Relaxed structures from a DFT study of Zn on Ir's site at the top of the slip by 1/6[11-2] on (111) in Ir (Fm-3m)

They can include metastable forms and reference structures, such as a clean host or a free molecule. Learned potentials proposed many of the starting structures, and made any amorphous part.

A guest at one site (Ir119Zn), relaxed in r2SCAN with the slip held:
120
Lattice="8.1569 -4.7094 0 0 9.4187 0 -0.571 1.2401 22.2693" pbc="T T T"
Ir 5.439 -1.571 1.076
Ir 1.36 0.785 1.074
Ir 4.078 0.785 1.075
Ir 6.797 0.784 1.077
Ir -0.002 3.14 1.077
Ir 2.719 3.139 1.077
Ir 5.439 3.14 1.077
Ir 1.359 5.495 1.075
Ir 4.079 5.494 1.075
Ir 6.798 5.494 1.076
Ir -0.001 7.849 1.075
Ir 2.719 7.848 1.078
Ir 4.077 -0.786 3.293
Ir 6.793 -0.782 3.306
Ir 0.001 1.571 3.292
Ir 2.72 1.57 3.301
Ir 5.437 1.572 3.292
Ir 1.359 3.924 3.293
Ir 4.079 3.924 3.293
Ir 6.801 3.926 3.305
Ir 0 6.279 3.295
Ir 2.719 6.275 3.306
Ir 5.438 6.278 3.293
Ir 1.36 8.634 3.292
Ir 6.799 -2.36 5.519
Ir 2.72 0.001 5.519
Ir 5.442 0.001 5.514
Ir 1.36 2.356 5.52
Ir 4.08 2.355 5.52
Ir 6.795 2.35 5.52
Ir 0.004 4.71 5.519
Ir 2.721 4.711 5.514
Ir 5.434 4.71 5.521
Ir 1.356 7.068 5.519
Ir 4.081 7.068 5.518
Ir -0.006 9.415 5.507
Ir 5.44 -1.567 7.733
Ir 1.357 0.784 7.714
Ir 4.075 0.787 7.74
Ir 6.796 0.783 7.737
Ir 0.01 3.136 7.742
Ir 2.718 3.136 7.74
Ir 5.425 3.132 7.748
Ir 1.364 5.495 7.734
Ir 4.077 5.494 7.737
Ir 6.802 5.491 7.737
Ir 0 7.854 7.738
Ir 2.721 7.859 7.743
Ir 4.076 -0.81 9.931
Ir 6.791 -0.786 9.938
Ir 0.008 1.575 9.931
Ir 5.436 1.569 9.949
Ir 1.337 3.934 9.931
Ir 4.076 3.922 9.949
Ir 6.799 3.925 9.941
Ir 0.003 6.28 9.938
Ir 2.716 6.273 9.937
Ir 5.441 6.283 9.937
Ir 1.369 8.64 9.933
Zn 2.733 1.578 9.979
Ir 0.797 0.461 12.239
Ir 4.863 -1.899 12.259
Ir 7.586 -1.898 12.255
Ir 3.522 0.443 12.27
Ir 6.225 0.456 12.261
Ir 2.146 2.829 12.269
Ir 4.855 2.802 12.257
Ir 7.582 2.812 12.26
Ir 0.787 5.16 12.26
Ir 3.508 5.164 12.26
Ir 6.227 5.16 12.26
Ir 2.148 7.519 12.255
Ir 2.148 1.24 14.448
Ir 7.588 -3.469 14.459
Ir 3.505 -1.115 14.469
Ir 6.225 -1.117 14.464
Ir 4.869 1.242 14.47
Ir 7.584 1.241 14.465
Ir 0.788 3.594 14.471
Ir 3.508 3.594 14.469
Ir 6.227 3.595 14.465
Ir 2.146 5.95 14.464
Ir 4.867 5.948 14.465
Ir 0.79 8.307 14.459
Ir 6.227 -2.685 16.682
Ir 2.146 -0.328 16.681
Ir 4.868 -0.33 16.684
Ir 7.589 -0.333 16.675
Ir 0.789 2.023 16.683
Ir 3.506 2.024 16.681
Ir 6.226 2.026 16.684
Ir 2.149 4.379 16.685
Ir 4.868 4.38 16.683
Ir 7.586 4.38 16.681
Ir 0.788 6.735 16.681
Ir 3.505 6.739 16.675
Ir 4.867 -1.9 18.902
Ir 7.585 -1.899 18.903
Ir 0.789 0.455 18.903
Ir 3.508 0.455 18.904
Ir 6.226 0.455 18.907
Ir 2.149 2.81 18.905
Ir 4.867 2.81 18.901
Ir 7.586 2.81 18.903
Ir 0.788 5.165 18.902
Ir 3.508 5.165 18.904
Ir 6.226 5.165 18.907
Ir 2.148 7.52 18.905
Ir 7.586 -3.469 21.124
Ir 3.508 -1.115 21.125
Ir 6.227 -1.115 21.123
Ir 2.148 1.241 21.123
Ir 4.866 1.241 21.127
Ir 7.586 1.241 21.125
Ir 0.79 3.595 21.122
Ir 3.507 3.593 21.123
Ir 6.225 3.594 21.125
Ir 2.147 5.95 21.123
Ir 4.867 5.95 21.125
Ir 0.789 8.304 21.125

A guest at one site (Ir119Zn), relaxed in r2SCAN with the slip held:
120
Lattice="8.1569 -4.7094 0 0 9.4187 0 -0.571 1.2401 22.2693" pbc="T T T"
Ir 5.433 -1.568 1.085
Ir 1.359 0.785 1.079
Ir 4.079 0.787 1.072
Ir 6.798 0.784 1.076
Ir 0 3.14 1.072
Ir 2.72 3.139 1.073
Ir 5.443 3.142 1.087
Ir 1.359 5.49 1.085
Ir 4.078 5.495 1.075
Ir 6.797 5.495 1.072
Ir 0 7.848 1.072
Ir 2.718 7.848 1.073
Ir 4.08 -0.785 3.292
Ir 6.802 -0.786 3.298
Ir 0.001 1.57 3.296
Ir 2.717 1.568 3.297
Ir 5.434 1.566 3.298
Ir 1.36 3.926 3.292
Ir 4.073 3.924 3.3
Ir 6.796 3.923 3.291
Ir -0.002 6.284 3.298
Ir 2.721 6.283 3.297
Ir 5.441 6.275 3.297
Ir 1.36 8.636 3.295
Ir 6.806 -2.359 5.526
Ir 2.72 -0.001 5.512
Ir 5.437 -0.005 5.519
Ir 4.071 2.35 5.528
Ir 1.36 2.359 5.512
Ir 6.796 2.356 5.52
Ir 0.003 4.711 5.52
Ir 2.715 4.712 5.52
Ir 5.438 4.707 5.52
Ir 1.36 7.073 5.526
Ir 4.082 7.067 5.52
Ir -0.005 9.415 5.507
Ir 5.439 -1.569 7.738
Zn 1.349 0.78 7.733
Ir 4.074 0.785 7.737
Ir 6.797 0.785 7.733
Ir 0.007 3.136 7.736
Ir 2.717 3.135 7.737
Ir 5.44 3.141 7.735
Ir 1.361 5.495 7.738
Ir 4.078 5.495 7.733
Ir 6.799 5.494 7.733
Ir 0.002 7.85 7.734
Ir 2.719 7.857 7.738
Ir 4.067 -0.777 9.932
Ir 6.794 -0.789 9.936
Ir 0.003 1.566 9.943
Ir 2.721 1.572 9.943
Ir 5.44 1.575 9.938
Ir 1.361 3.91 9.931
Ir 4.086 3.925 9.938
Ir 6.807 3.93 9.926
Ir -0.002 6.275 9.937
Ir 2.713 6.278 9.937
Ir 5.435 6.28 9.936
Ir 1.36 8.638 9.942
Ir 4.866 -1.897 12.259
Ir 7.585 -1.902 12.261
Ir 0.796 0.461 12.251
Ir 3.509 0.45 12.265
Ir 6.224 0.459 12.26
Ir 2.145 2.812 12.265
Ir 4.862 2.808 12.262
Ir 7.587 2.81 12.256
Ir 0.79 5.163 12.26
Ir 3.509 5.16 12.261
Ir 6.227 5.166 12.255
Ir 2.146 7.519 12.261
Ir 7.585 -3.47 14.465
Ir 3.506 -1.116 14.468
Ir 6.228 -1.114 14.462
Ir 2.148 1.24 14.466
Ir 4.867 1.24 14.467
Ir 7.586 1.241 14.463
Ir 0.787 3.595 14.467
Ir 3.508 3.596 14.467
Ir 6.228 3.596 14.466
Ir 4.868 5.949 14.463
Ir 2.149 5.951 14.461
Ir 0.787 8.303 14.464
Ir 6.226 -2.684 16.681
Ir 2.149 -0.33 16.683
Ir 4.866 -0.329 16.685
Ir 7.587 -0.329 16.68
Ir 0.789 2.024 16.684
Ir 3.509 2.026 16.68
Ir 6.227 2.024 16.682
Ir 2.147 4.379 16.682
Ir 4.867 4.381 16.684
Ir 7.585 4.379 16.681
Ir 0.788 6.735 16.684
Ir 3.507 6.734 16.68
Ir 4.867 -1.9 18.905
Ir 7.587 -1.899 18.902
Ir 0.788 0.456 18.903
Ir 3.507 0.456 18.907
Ir 6.227 0.456 18.906
Ir 2.147 2.809 18.903
Ir 4.866 2.81 18.906
Ir 7.586 2.809 18.906
Ir 0.788 5.165 18.904
Ir 3.508 5.164 18.906
Ir 6.226 5.165 18.905
Ir 2.148 7.519 18.906
Ir 7.586 -3.469 21.124
Ir 3.508 -1.115 21.125
Ir 6.226 -1.114 21.125
Ir 2.147 1.241 21.124
Ir 4.867 1.24 21.126
Ir 7.586 1.241 21.125
Ir 0.788 3.594 21.125
Ir 3.508 3.595 21.126
Ir 6.226 3.595 21.125
Ir 2.148 5.949 21.125
Ir 4.867 5.949 21.126
Ir 0.788 8.303 21.125

A guest at one site (Ir119Zn), relaxed in r2SCAN with the slip held:
120
Lattice="8.1569 -4.7094 0 0 9.4187 0 -0.571 1.2401 22.2693" pbc="T T T"
Ir 5.441 -1.574 1.078
Ir 1.36 0.786 1.075
Ir 4.08 0.784 1.071
Ir 6.803 0.784 1.078
Ir 0 3.14 1.075
Ir 2.718 3.139 1.076
Ir 5.434 3.135 1.077
Ir 1.36 5.496 1.071
Ir 4.073 5.493 1.078
Ir 6.796 5.493 1.073
Ir -0.002 7.854 1.078
Ir 2.721 7.854 1.078
Ir 4.082 -0.782 3.299
Ir 6.806 -0.79 3.304
Ir -0.001 1.568 3.288
Ir 2.72 1.568 3.287
Ir 5.437 1.566 3.299
Ir 1.36 3.929 3.287
Ir 4.071 3.919 3.305
Ir 6.794 3.928 3.298
Ir 0.003 6.281 3.299
Ir 2.716 6.28 3.298
Ir 5.439 6.275 3.298
Ir 1.359 8.643 3.305
Ir 6.801 -2.354 5.517
Ir 2.719 0.002 5.516
Ir 5.439 0 5.518
Zn 1.357 2.354 5.513
Ir 4.075 2.354 5.517
Ir 6.798 2.356 5.519
Ir 0.001 4.708 5.515
Ir 2.717 4.706 5.516
Ir 5.437 4.709 5.517
Ir 1.36 7.065 5.518
Ir 4.08 7.064 5.518
Ir 0.002 9.422 5.517
Ir 5.44 -1.565 7.732
Ir 1.358 0.785 7.74
Ir 4.07 0.788 7.725
Ir 6.794 0.782 7.731
Ir 0.001 3.138 7.74
Ir 2.721 3.141 7.74
Ir 5.436 3.144 7.731
Ir 1.358 5.486 7.724
Ir 4.081 5.491 7.731
Ir 6.806 5.499 7.725
Ir 0.005 7.848 7.733
Ir 2.715 7.848 7.731
Ir 4.074 -0.785 9.936
Ir 6.804 -0.78 9.942
Ir -0.005 1.567 9.942
Ir 2.719 1.569 9.941
Ir 5.436 1.574 9.935
Ir 1.358 3.923 9.941
Ir 4.071 3.921 9.94
Ir 6.799 3.925 9.937
Ir -0.002 6.276 9.937
Ir 2.722 6.275 9.935
Ir 5.44 6.281 9.937
Ir 1.368 8.638 9.942
Ir 4.868 -1.901 12.261
Ir 7.585 -1.898 12.266
Ir 0.789 0.454 12.265
Ir 3.508 0.456 12.264
Ir 6.226 0.45 12.252
Ir 2.146 2.809 12.261
Ir 4.869 2.811 12.261
Ir 7.585 2.811 12.261
Ir 0.79 5.165 12.264
Ir 3.508 5.165 12.261
Ir 6.228 5.166 12.259
Ir 2.143 7.522 12.252
Ir 7.585 -3.47 14.466
Ir 3.507 -1.115 14.463
Ir 6.225 -1.114 14.466
Ir 2.149 1.24 14.467
Ir 4.867 1.241 14.467
Ir 7.585 1.239 14.462
Ir 0.79 3.596 14.468
Ir 3.509 3.595 14.464
Ir 6.227 3.595 14.465
Ir 2.149 5.949 14.465
Ir 4.866 5.95 14.467
Ir 0.789 8.304 14.468
Ir 6.227 -2.683 16.683
Ir 2.148 -0.33 16.684
Ir 4.867 -0.33 16.684
Ir 7.587 -0.33 16.681
Ir 0.788 2.025 16.681
Ir 3.507 2.026 16.685
Ir 6.227 2.025 16.684
Ir 2.147 4.379 16.682
Ir 4.867 4.379 16.684
Ir 7.586 4.379 16.684
Ir 0.788 6.734 16.683
Ir 3.507 6.735 16.684
Ir 4.866 -1.9 18.906
Ir 7.586 -1.899 18.905
Ir 0.789 0.455 18.906
Ir 3.508 0.455 18.907
Ir 6.226 0.456 18.905
Ir 2.148 2.81 18.904
Ir 4.868 2.809 18.906
Ir 7.586 2.811 18.906
Ir 0.789 5.164 18.906
Ir 3.508 5.165 18.907
Ir 6.226 5.164 18.905
Ir 2.148 7.519 18.905
Ir 7.586 -3.47 21.121
Ir 3.507 -1.115 21.125
Ir 6.226 -1.114 21.122
Ir 2.148 1.24 21.121
Ir 4.863 1.242 21.134
Ir 7.585 1.24 21.121
Ir 0.788 3.595 21.128
Ir 3.508 3.596 21.121
Ir 6.226 3.594 21.125
Ir 2.148 5.949 21.122
Ir 4.871 5.952 21.135
Ir 0.789 8.3 21.135

A guest at one site (Ir119Zn), relaxed in r2SCAN with the slip held:
120
Lattice="8.1569 -4.7094 0 0 9.4187 0 -0.571 1.2401 22.2693" pbc="T T T"
Ir 5.442 -1.567 1.077
Ir 1.358 0.783 1.069
Ir 4.079 0.785 1.069
Ir 6.796 0.78 1.078
Ir 0.009 3.134 1.084
Ir 2.72 3.142 1.07
Ir 5.429 3.135 1.085
Ir 1.364 5.496 1.077
Ir 4.074 5.495 1.077
Ir 6.797 5.49 1.078
Ir -0.003 7.852 1.077
Ir 2.719 7.859 1.085
Ir 4.077 -0.783 3.296
Ir 6.797 -0.785 3.295
Ir 0.002 1.57 3.295
Zn 2.72 1.571 3.296
Ir 5.437 1.57 3.296
Ir 1.36 3.922 3.295
Ir 4.078 3.922 3.295
Ir 6.798 3.925 3.295
Ir 0 6.279 3.296
Ir 2.719 6.279 3.295
Ir 5.438 6.279 3.295
Ir 1.361 8.636 3.295
Ir 6.8 -2.35 5.515
Ir 2.719 -0.005 5.524
Ir 5.429 0.005 5.509
Ir 1.358 2.357 5.524
Ir 4.079 2.355 5.524
Ir 6.797 2.359 5.515
Ir -0.004 4.707 5.514
Ir 2.719 4.7 5.507
Ir 5.441 4.707 5.515
Ir 1.363 7.064 5.515
Ir 4.075 7.062 5.514
Ir 0.008 9.423 5.508
Ir 5.433 -1.57 7.731
Ir 1.363 0.787 7.733
Ir 4.077 0.785 7.733
Ir 6.793 0.789 7.732
Ir -0.004 3.14 7.738
Ir 2.718 3.138 7.733
Ir 5.443 3.142 7.737
Ir 1.357 5.49 7.731
Ir 4.08 5.489 7.731
Ir 6.801 5.499 7.732
Ir 0.006 7.849 7.731
Ir 2.718 7.847 7.738
Ir 4.08 -0.785 9.942
Ir 6.8 -0.788 9.928
Ir 0 1.568 9.942
Ir 2.719 1.571 9.935
Ir 5.437 1.57 9.941
Ir 1.361 3.926 9.941
Ir 4.078 3.923 9.942
Ir 6.794 3.924 9.928
Ir 0.001 6.278 9.939
Ir 2.718 6.283 9.928
Ir 5.438 6.28 9.939
Ir 1.358 8.634 9.942
Ir 4.867 -1.901 12.261
Ir 7.586 -1.899 12.261
Ir 0.788 0.455 12.262
Ir 3.507 0.455 12.262
Ir 6.227 0.456 12.262
Ir 2.148 2.809 12.262
Ir 4.868 2.81 12.26
Ir 7.585 2.81 12.259
Ir 0.788 5.166 12.261
Ir 3.509 5.166 12.259
Ir 6.226 5.164 12.261
Ir 2.147 7.52 12.263
Ir 7.585 -3.469 14.467
Ir 3.507 -1.115 14.468
Ir 6.227 -1.115 14.466
Ir 2.148 1.241 14.465
Ir 4.866 1.241 14.468
Ir 7.586 1.24 14.468
Ir 0.79 3.595 14.464
Ir 3.506 3.594 14.464
Ir 6.227 3.594 14.467
Ir 2.148 5.949 14.466
Ir 4.868 5.95 14.469
Ir 0.788 8.303 14.467
Ir 6.226 -2.685 16.685
Ir 2.148 -0.33 16.684
Ir 4.868 -0.329 16.684
Ir 7.585 -0.33 16.683
Ir 0.789 2.025 16.683
Ir 3.507 2.025 16.682
Ir 6.226 2.025 16.685
Ir 2.148 4.38 16.683
Ir 4.867 4.38 16.684
Ir 7.585 4.38 16.683
Ir 0.789 6.735 16.684
Ir 3.507 6.734 16.683
Ir 4.867 -1.9 18.905
Ir 7.586 -1.899 18.902
Ir 0.789 0.454 18.902
Ir 3.507 0.455 18.901
Ir 6.223 0.458 18.915
Ir 2.148 2.81 18.908
Ir 4.867 2.811 18.902
Ir 7.586 2.81 18.905
Ir 0.788 5.164 18.901
Ir 3.508 5.164 18.902
Ir 6.231 5.167 18.915
Ir 2.148 7.515 18.915
Ir 7.584 -3.471 21.12
Ir 3.509 -1.109 21.127
Ir 6.23 -1.12 21.127
Ir 2.148 1.242 21.125
Ir 4.869 1.24 21.12
Ir 7.591 1.24 21.127
Ir 0.789 3.595 21.125
Ir 3.506 3.594 21.126
Ir 6.223 3.59 21.126
Ir 4.862 5.949 21.127
Ir 2.148 5.951 21.12
Ir 0.786 8.31 21.128

A guest at one site (Ir119Zn), relaxed in r2SCAN with the slip held:
120
Lattice="8.1569 -4.7094 0 0 9.4187 0 -0.571 1.2401 22.2693" pbc="T T T"
Ir 5.438 -1.57 1.076
Zn 1.36 0.785 1.076
Ir 4.076 0.785 1.075
Ir 6.797 0.784 1.075
Ir 0.001 3.138 1.075
Ir 2.717 3.136 1.075
Ir 5.438 3.14 1.076
Ir 1.36 5.494 1.075
Ir 4.078 5.494 1.075
Ir 6.8 5.494 1.076
Ir 0.001 7.853 1.076
Ir 2.718 7.851 1.077
Ir 4.069 -0.78 3.286
Ir 6.794 -0.787 3.293
Ir -0.001 1.57 3.302
Ir 2.722 1.572 3.302
Ir 5.437 1.574 3.293
Ir 1.359 3.915 3.286
Ir 4.081 3.922 3.293
Ir 6.806 3.929 3.286
Ir 0.004 6.278 3.292
Ir 2.716 6.277 3.293
Ir 5.439 6.284 3.292
Ir 1.359 8.631 3.302
Ir 6.795 -2.354 5.521
Ir 2.719 0 5.517
Ir 5.435 0.004 5.515
Ir 1.36 2.353 5.517
Ir 4.08 2.356 5.522
Ir 6.802 2.355 5.515
Ir -0.002 4.705 5.514
Ir 2.721 4.705 5.515
Ir 5.441 4.714 5.515
Ir 1.359 7.062 5.521
Ir 4.073 7.065 5.515
Ir 0.001 9.42 5.516
Ir 5.442 -1.571 7.725
Ir 1.359 0.785 7.729
Ir 4.079 0.784 7.738
Ir 6.797 0.785 7.734
Ir 0 3.14 7.736
Ir 2.719 3.141 7.738
Ir 5.433 3.137 7.724
Ir 1.36 5.499 7.725
Ir 4.078 5.494 7.733
Ir 6.797 5.494 7.737
Ir -0.001 7.849 7.736
Ir 2.719 7.849 7.737
Ir 4.077 -0.787 9.939
Ir 6.797 -0.785 9.937
Ir 0.002 1.57 9.938
Ir 2.719 1.569 9.937
Ir 5.438 1.571 9.938
Ir 1.357 3.924 9.937
Ir 4.079 3.924 9.94
Ir 6.798 3.925 9.937
Ir 0.001 6.278 9.939
Ir 2.719 6.279 9.937
Ir 5.438 6.28 9.937
Ir 1.359 8.635 9.937
Ir 4.867 -1.9 12.261
Ir 7.587 -1.901 12.259
Ir 0.787 0.456 12.26
Ir 3.507 0.457 12.265
Ir 6.227 0.456 12.262
Ir 2.15 2.81 12.261
Ir 4.866 2.809 12.263
Ir 7.586 2.81 12.262
Ir 0.788 5.164 12.261
Ir 3.506 5.164 12.262
Ir 6.226 5.165 12.261
Ir 2.149 7.52 12.262
Ir 7.586 -3.469 14.466
Ir 3.508 -1.115 14.467
Ir 6.225 -1.114 14.467
Ir 2.148 1.241 14.466
Ir 4.867 1.24 14.468
Ir 7.586 1.24 14.468
Ir 0.789 3.594 14.466
Ir 3.51 3.596 14.469
Ir 6.226 3.595 14.466
Ir 2.148 5.95 14.467
Ir 4.866 5.949 14.467
Ir 0.788 8.303 14.467
Ir 6.227 -2.684 16.68
Ir 2.147 -0.33 16.68
Ir 4.863 -0.327 16.693
Ir 7.585 -0.33 16.679
Ir 0.788 2.025 16.687
Ir 3.508 2.026 16.68
Ir 6.226 2.025 16.684
Ir 2.148 4.38 16.681
Ir 4.871 4.382 16.693
Ir 7.586 4.379 16.68
Ir 0.789 6.73 16.693
Ir 3.507 6.734 16.683
Ir 4.87 -1.904 18.907
Ir 7.586 -1.9 18.905
Ir 0.788 0.457 18.905
Ir 3.51 0.454 18.9
Ir 6.232 0.455 18.908
Ir 2.147 2.809 18.905
Ir 4.863 2.806 18.907
Ir 7.584 2.815 18.908
Ir 0.788 5.167 18.901
Ir 3.502 5.164 18.908
Ir 6.225 5.163 18.9
Ir 2.15 7.525 18.908
Ir 7.584 -3.471 21.118
Ir 3.511 -1.113 21.127
Ir 6.236 -1.12 21.134
Ir 2.149 1.241 21.118
Ir 4.866 1.236 21.127
Ir 7.589 1.242 21.127
Ir 0.789 3.597 21.119
Ir 3.499 3.59 21.134
Ir 6.223 3.597 21.126
Ir 4.867 5.945 21.127
Ir 2.145 5.95 21.127
Ir 0.788 8.314 21.134
